Relaxed structures from a DFT study of the Al vacancy on Al-terminated Os2Al3-type Ru2Al3(001)

They can include metastable forms and reference structures, such as a clean host or a free molecule. Learned potentials proposed many of the starting structures, and made any amorphous part.

A slab (Al63Ru48), relaxed in r2SCAN with the first 48 atoms held:
111
Lattice="12.3083 0 0 0 12.3083 0 0 0 23" pbc="T T F"
Ru 0 0 6.5
Ru 3.077 0 6.5
Ru 6.154 0 6.5
Ru 9.231 0 6.5
Ru 0 3.077 6.5
Ru 3.077 3.077 6.5
Ru 6.154 3.077 6.5
Ru 9.231 3.077 6.5
Ru 0 6.154 6.5
Ru 3.077 6.154 6.5
Ru 6.154 6.154 6.5
Ru 9.231 6.154 6.5
Ru 0 9.231 6.5
Ru 3.077 9.231 6.5
Ru 6.154 9.231 6.5
Ru 9.231 9.231 6.5
Al 1.538 1.538 7.758
Al 4.616 1.538 7.758
Al 7.693 1.538 7.758
Al 10.77 1.538 7.758
Al 1.538 4.616 7.758
Al 4.616 4.616 7.758
Al 7.693 4.616 7.758
Al 10.77 4.616 7.758
Al 1.538 7.693 7.758
Al 4.616 7.693 7.758
Al 7.693 7.693 7.758
Al 10.77 7.693 7.758
Al 1.538 10.77 7.758
Al 4.616 10.77 7.758
Al 7.693 10.77 7.758
Al 10.77 10.77 7.758
Al 0 0 9.361
Al 3.077 0 9.361
Al 6.154 0 9.361
Al 9.231 0 9.361
Al 0 3.077 9.361
Al 3.077 3.077 9.361
Al 6.154 3.077 9.361
Al 9.231 3.077 9.361
Al 0 6.154 9.361
Al 3.077 6.154 9.361
Al 6.154 6.154 9.361
Al 9.231 6.154 9.361
Al 0 9.231 9.361
Al 3.077 9.231 9.361
Al 6.154 9.231 9.361
Al 9.231 9.231 9.361
Ru 1.54 1.54 10.597
Ru 4.617 1.539 10.611
Ru 7.691 1.539 10.611
Ru 10.768 1.54 10.597
Ru 1.539 4.617 10.611
Ru 4.614 4.614 10.616
Ru 7.695 4.614 10.616
Ru 10.769 4.617 10.611
Ru 1.539 7.691 10.61
Ru 4.614 7.695 10.616
Ru 7.695 7.695 10.616
Ru 10.769 7.691 10.61
Ru 1.54 10.768 10.598
Ru 4.617 10.769 10.61
Ru 7.691 10.769 10.61
Ru 10.768 10.768 10.597
Al 3.081 0 12.106
Al 6.154 0 12.112
Al 9.227 0 12.106
Al 0 3.081 12.106
Al 3.055 3.055 12.121
Al 6.154 3.077 12.116
Al 9.253 3.055 12.121
Al 0 6.154 12.112
Al 3.077 6.154 12.116
Al 6.154 6.154 12.118
Al 9.231 6.154 12.116
Al 0 9.226 12.106
Al 6.154 9.231 12.116
Al 3.055 9.253 12.121
Al 9.253 9.253 12.121
Al 0 0.001 12.18
Ru 1.533 1.532 13.604
Ru 4.623 1.535 13.65
Ru 10.776 1.532 13.605
Ru 1.534 4.623 13.649
Ru 10.774 7.686 13.65
Ru 1.532 10.776 13.604
Ru 7.685 10.774 13.649
Ru 10.776 10.775 13.604
Ru 7.686 1.534 13.65
Ru 4.609 4.609 13.662
Ru 7.7 4.609 13.661
Ru 10.774 4.623 13.651
Ru 1.534 7.686 13.65
Ru 4.609 7.699 13.661
Ru 7.699 7.7 13.661
Ru 4.622 10.774 13.65
Al 3.03 0 14.824
Al 6.154 -0.001 14.834
Al 9.278 -0.001 14.824
Al 0.001 3.03 14.824
Al 3.041 3.042 14.821
Al 9.266 3.042 14.821
Al 6.154 3.073 14.838
Al 0.001 6.154 14.834
Al 3.072 6.154 14.838
Al 6.154 6.154 14.832
Al 9.235 6.155 14.838
Al 6.154 9.236 14.838
Al 0 9.279 14.824
Al 3.042 9.267 14.82
Al 9.267 9.267 14.82
